Relaxed point defects in Ca5Ga2 (C2/c)

Each is one defect in a periodic cell, named by the atoms that it adds and removes. Nearby atoms may have rearranged, and its site needn't be the most stable one. Unless it was free, the lattice is the bulk crystal's, which may come from another functional.

One interstitial N atom (Ca10Ga4N, net moment 2.7 μB), relaxed in r2SCAN with the lattice free:
15
Lattice="-0.2205 6.9783 0.0142 7.999 10.1782 0.181 16.9162 20.297 -7.2753" pbc="T T T"
Ga 18.3 29.247 -6.82
Ca 23.371 31.401 -6.473
Ca 12.975 17.595 -5.577
Ca 16.555 24.324 -5.291
Ca 11.952 20.738 -4.826
Ca 9.962 18.082 -4.02
Ga 14.527 22.391 -3.995
N 12.289 18.76 -3.526
Ga 10.05 15.129 -3.058
Ca 14.615 19.438 -3.033
Ca 12.625 16.783 -2.227
Ca 8.023 13.197 -1.762
Ca 11.602 19.925 -1.476
Ca 9.205 16.297 -0.399
Ga 6.277 8.273 -0.233
